Relaxed surfaces of InPt2 (I41/amd)

Miller indices refer to the conventional cell with roughly a = 4.0 Å, c = 25.2 Å. A slab's termination, or an adsorbate's site, needn't be the most stable one. Unless it was free, the lattice is the bulk crystal's, which may come from another functional.

A (001) slab (4 In and 8 Pt atoms), relaxed in r2SCAN with the first 4 atoms held:
12
Lattice="3.9924 0 0 0 3.9924 0 0 0 24.8234" pbc="T T F"
In 1.996 2.994 11.245
Pt 0 0.998 11.371
Pt 0 2.994 13.453
In 1.996 0.998 13.579
In 1.996 2.994 7.15
Pt 0 0.998 7.394
Pt 1.996 0.998 9.281
Pt 0 2.994 9.32
Pt 0 0.998 15.504
Pt 1.996 2.994 15.542
Pt 0 2.994 17.43
In 1.996 0.998 17.673

A (116) slab (20 In and 40 Pt atoms), relaxed in r2SCAN:
60
Lattice="5.6461 0 0 0 15.1527 0 0 0 23.8377" pbc="T T F"
In 3.423 0.618 6.874
In 2.223 8.194 6.874
In 5.159 3.392 7.139
In 0.487 10.968 7.139
Pt 0.653 0.796 7.291
Pt 3.641 5.782 7.293
Pt 0.81 5.887 7.343
Pt 4.993 8.373 7.291
Pt 2.005 13.359 7.293
Pt 4.836 13.463 7.343
Pt 2.35 3.193 7.352
Pt 3.296 10.77 7.352
Pt 0.791 4.17 9.55
In 4.984 6.691 9.52
Pt 4.855 11.746 9.55
In 0.662 14.267 9.52
In 2.235 1.78 9.647
Pt 3.645 4.257 9.588
Pt 2.156 6.846 9.556
In 3.411 9.356 9.647
Pt 2.001 11.834 9.588
Pt 3.49 14.423 9.556
Pt 5.052 1.684 9.669
Pt 0.594 9.261 9.669
In 2.184 5.126 11.776
In 3.462 12.702 11.776
Pt 0.78 2.723 11.947
Pt 3.603 2.65 11.89
Pt 5.014 5.25 11.886
Pt 2.043 10.227 11.89
Pt 4.866 10.299 11.947
Pt 0.632 12.826 11.886
Pt 2.191 0.123 11.952
Pt 3.455 7.7 11.952
In 5.007 0.247 12.062
In 0.639 7.823 12.062
Pt 0.822 1.116 14.25
In 5.058 3.593 14.191
Pt 2.229 3.689 14.169
Pt 4.824 8.692 14.25
In 0.588 11.169 14.191
Pt 3.417 11.265 14.169
Pt 3.614 1.203 14.288
Pt 0.667 6.103 14.282
In 3.485 6.258 14.318
Pt 2.032 8.78 14.288
Pt 4.979 13.679 14.282
In 2.161 13.835 14.318
Pt 5.173 2.18 16.486
Pt 3.476 4.577 16.546
Pt 2.013 7.062 16.495
Pt 4.828 7.167 16.545
Pt 0.473 9.756 16.486
Pt 2.17 12.153 16.546
Pt 3.633 14.639 16.495
Pt 0.818 14.743 16.545
In 2.336 1.981 16.699
In 3.311 9.557 16.699
In 0.6 4.755 16.964
In 5.046 12.331 16.964

A (118) slab (20 In and 40 Pt atoms), relaxed in r2SCAN:
60
Lattice="5.6461 0 0 2.823 16.8936 0 0 0 24.4969" pbc="T T F"
In 0.702 2.474 7.226
Pt 3.501 2.626 7.421
In 3.521 7.28 7.617
Pt 4.952 4.948 7.732
Pt 2.089 4.955 7.694
Pt 6.36 7.336 8.068
In 5.173 9.895 8.184
Pt 2.345 9.681 8.389
In 7.916 14.59 8.44
Pt 3.666 12.177 8.622
Pt 6.513 12.264 8.703
Pt 5.035 14.663 8.903
In 3.338 0.316 8.99
Pt 0.516 0.174 9.172
Pt 4.986 2.706 9.653
Pt 2.123 2.839 9.695
In 6.372 5.23 10.023
Pt 3.597 5.381 10.125
Pt 4.934 7.903 10.418
In 2.165 7.944 10.475
Pt 6.411 10.286 10.725
Pt 3.6 10.393 10.763
In 4.993 12.748 10.947
Pt 2.157 12.843 11.062
Pt 6.303 15.255 11.362
In 3.461 15.354 11.35
Pt 2.124 0.798 11.564
Pt 4.915 0.847 11.665
In 3.601 3.27 11.968
Pt 0.811 3.333 12.094
Pt 2.012 6.012 12.403
In 4.869 6.075 12.528
Pt 3.554 8.499 12.832
Pt 6.345 8.548 12.933
In 2.185 10.885 13.147
Pt 4.989 10.985 13.135
Pt 3.489 13.396 13.435
In 6.299 13.491 13.55
Pt 7.692 15.846 13.734
Pt 4.882 15.953 13.772
In 0.658 1.402 14.022
Pt 3.536 1.442 14.079
Pt 4.872 3.964 14.372
In 2.097 4.115 14.474
Pt 6.346 6.507 14.802
Pt 3.483 6.64 14.844
Pt 2.307 9.172 15.325
In 5.131 9.029 15.507
Pt 6.257 11.576 15.594
Pt 4.779 13.975 15.794
Pt 7.626 14.062 15.875
In 3.376 11.649 16.057
Pt 3.301 16.558 16.108
In 6.119 16.344 16.313
Pt 2.109 2.01 16.429
Pt 0.734 4.391 16.803
Pt 3.517 4.398 16.765
In 4.948 2.065 16.88
Pt 4.969 6.72 17.076
In 2.121 6.872 17.27

A (114) slab (32 In and 64 Pt atoms), relaxed in r2SCAN with the first 36 atoms held:
96
Lattice="5.6461 0 0 0 27.5505 0 0 0 24.6838" pbc="T T F"
In 0.706 3.22 10.576
Pt 3.529 3.335 10.628
In 3.529 16.995 10.576
Pt 0.706 17.11 10.628
Pt 4.94 0.792 11.033
Pt 2.117 14.567 11.033
Pt 2.117 0.889 11.076
Pt 4.94 14.664 11.076
Pt 3.529 12.121 11.481
In 0.706 12.236 11.533
Pt 0.706 25.897 11.481
In 3.529 26.012 11.533
In 2.117 9.529 11.864
Pt 4.94 9.644 11.915
In 4.94 23.304 11.864
Pt 2.117 23.419 11.915
Pt 3.529 7.101 12.32
Pt 0.706 20.876 12.32
Pt 0.706 7.198 12.364
Pt 3.529 20.973 12.364
Pt 2.117 4.655 12.768
In 4.94 4.77 12.82
Pt 4.94 18.43 12.768
In 2.117 18.545 12.82
In 3.529 2.063 13.151
Pt 0.706 2.178 13.203
In 0.706 15.838 13.151
Pt 3.529 15.953 13.203
Pt 4.94 13.41 13.608
Pt 2.117 27.185 13.608
Pt 2.117 13.507 13.651
Pt 4.94 27.283 13.651
Pt 0.706 10.964 14.056
In 3.529 11.079 14.108
Pt 3.529 24.739 14.056
In 0.706 24.854 14.108
Pt 3.731 9.022 7.338
Pt 1.021 9.093 7.412
In 5.208 6.781 7.548
In 3.432 4.096 7.657
Pt 2.391 6.603 7.693
In 0.574 17.93 7.655
In 2.278 20.699 7.727
Pt 5.173 20.447 7.85
Pt 0.658 4.349 8.069
Pt 3.43 18.179 8.095
Pt 1.994 1.896 8.523
Pt 4.818 15.709 8.524
Pt 4.835 1.99 8.565
Pt 2.004 15.81 8.564
In 3.333 13.366 8.758
In 0.494 27.096 8.766
In 5.088 10.781 8.904
Pt 0.531 13.27 9.028
Pt 3.32 26.991 9.024
In 2.197 24.432 9.102
Pt 2.249 10.822 9.272
Pt 4.972 24.585 9.397
Pt 3.626 22.074 9.682
Pt 0.814 22.152 9.704
Pt 0.739 8.228 9.851
Pt 3.62 8.355 9.862
In 2.233 5.867 10.233
Pt 5.034 5.777 10.257
Pt 2.207 19.588 10.288
In 5.034 19.639 10.31
In 5.034 8.435 14.374
Pt 2.207 8.487 14.396
Pt 5.034 22.297 14.427
In 2.233 22.208 14.451
Pt 3.62 19.719 14.822
Pt 0.739 19.847 14.833
Pt 0.814 5.923 14.98
Pt 3.626 6 15.002
Pt 4.972 3.489 15.287
Pt 2.249 17.252 15.412
In 2.197 3.642 15.582
Pt 3.32 1.084 15.66
Pt 0.531 14.804 15.656
In 5.088 17.294 15.78
In 0.494 0.978 15.917
In 3.333 14.708 15.926
Pt 2.004 12.264 16.12
Pt 4.835 26.085 16.119
Pt 4.818 12.365 16.16
Pt 1.994 26.178 16.161
Pt 3.43 9.895 16.589
Pt 0.658 23.726 16.615
Pt 5.173 7.628 16.833
In 2.278 7.376 16.957
In 0.574 10.145 17.029
Pt 2.391 21.471 16.991
In 3.432 23.978 17.027
In 5.208 21.293 17.136
Pt 1.021 18.981 17.272
Pt 3.731 19.053 17.346
